Relaxed crystal structures

Pb2CrF7 (P21/c), relaxed in r2SCAN+U:
{"group": "P2_1/c", "cell": {"a": 5.497, "b": 11.976, "c": 8.69, "beta": 91.28}, "sites": [["Pb", "4e", 0.2197, 0.2083, 0.0521], ["Pb", "4e", 0.2362, 0.5539, 0.1557], ["Cr", "4e", 0.3015, 0.631, 0.6822], ["F", "4e", 0.0129, 0.7194, 0.7183], ["F", "4e", 0.1237, 0.0064, 0.186], ["F", "4e", 0.1101, 0.1044, 0.5045], ["F", "4e", 0.2168, 0.6584, 0.4704], ["F", "4e", 0.4047, 0.6044, 0.8914], ["F", "4e", 0.4073, 0.0582, 0.8743], ["F", "4e", 0.5013, 0.2352, 0.3166]]}
